Relaxed surfaces of NiCuO2 (Cmcm)

Miller indices refer to the conventional cell with roughly a = 2.8 Å, b = 5.5 Å, c = 10.0 Å. A slab's termination, or an adsorbate's site, needn't be the most stable one. Unless it was free, the lattice is the bulk crystal's, which may come from another functional.

A (010) slab (8 Cu, 8 Ni and 16 O atoms), relaxed in r2SCAN+U:
32
Lattice="2.8184 0 0 0 10.0564 0 0 0 24.5494" pbc="T T F"
Cu 0 7.542 7.101
O 1.409 6.181 7.245
O 1.409 8.904 7.245
Ni 0 5.165 8.222
Ni 0 9.919 8.222
O 1.409 1.141 9.102
Cu 0 2.514 9.13
O 1.409 3.887 9.102
Cu 1.409 7.542 9.846
O 0 6.18 9.956
O 0 8.904 9.956
Ni 1.409 0.02 10.909
Ni 1.409 5.008 10.909
O 0 1.152 11.922
O 0 3.876 11.922
Cu 1.409 2.514 11.983
O 1.409 6.18 12.627
Cu 0 7.542 12.566
O 1.409 8.905 12.627
Ni 0 5.048 13.641
Ni 0 10.037 13.641
O 1.409 1.152 14.594
O 1.409 3.876 14.594
Cu 0 2.514 14.704
O 0 6.169 15.447
Cu 1.409 7.542 15.419
O 0 8.915 15.447
Ni 1.409 0.137 16.328
Ni 1.409 4.892 16.328
O 0 1.152 17.304
O 0 3.876 17.304
Cu 1.409 2.514 17.449

A (021) slab (16 Cu, 16 Ni and 32 O atoms), relaxed in r2SCAN+U:
64
Lattice="2.8184 0 0 0 20.8433 0 0 0 26.0951" pbc="T T F"
O 1.409 8.3 7.194
Cu 0 6.961 7.395
O 1.409 5.669 7.888
Ni 0 9.563 7.856
O 1.409 13.651 8.008
Cu 0 12.388 8.138
O 1.409 10.982 8.382
Ni 0 4.959 9.09
Ni 1.409 15.042 9.209
O 0 9.005 9.804
O 1.409 19.415 9.873
Cu 1.409 7.667 10.027
Cu 0 18.073 9.958
O 1.409 3.956 10.295
O 1.409 16.732 10.271
Ni 1.409 10.383 10.389
O 0 6.383 10.498
O 0 14.387 10.527
Ni 0 20.696 10.514
Cu 0 2.65 10.664
Cu 1.409 13.047 10.867
O 1.409 1.301 10.984
O 0 11.734 11.109
Ni 1.409 5.535 11.735
Ni 0 15.989 11.725
O 1.409 9.748 12.39
O 0 20.184 12.446
Cu 0 8.418 12.665
Cu 1.409 18.837 12.651
Ni 1.409 0.755 13.036
O 0 4.733 13.024
O 0 17.53 13.024
O 1.409 7.125 13.073
Ni 0 11.102 13.058
O 1.409 15.171 13.07
Cu 1.409 3.439 13.43
Cu 0 13.863 13.443
O 1.409 12.516 13.649
O 0 2.109 13.705
Ni 0 6.323 14.362
Ni 1.409 16.711 14.37
O 1.409 0.123 14.986
O 0 10.556 15.111
Cu 0 19.653 15.227
Cu 1.409 9.207 15.432
O 1.409 5.474 15.598
Ni 1.409 12.004 15.581
O 1.409 18.313 15.567
Ni 0 1.474 15.706
O 0 7.902 15.802
O 0 15.969 15.823
Cu 0 4.19 16.068
Cu 1.409 14.627 16.137
O 0 13.286 16.222
O 1.409 2.851 16.29
Ni 0 17.659 16.885
Ni 1.409 6.898 17.006
O 0 0.874 17.713
Cu 1.409 20.312 17.957
O 0 19.049 18.087
Ni 1.409 2.293 18.239
O 0 6.188 18.209
Cu 1.409 4.896 18.701
O 0 3.556 18.901
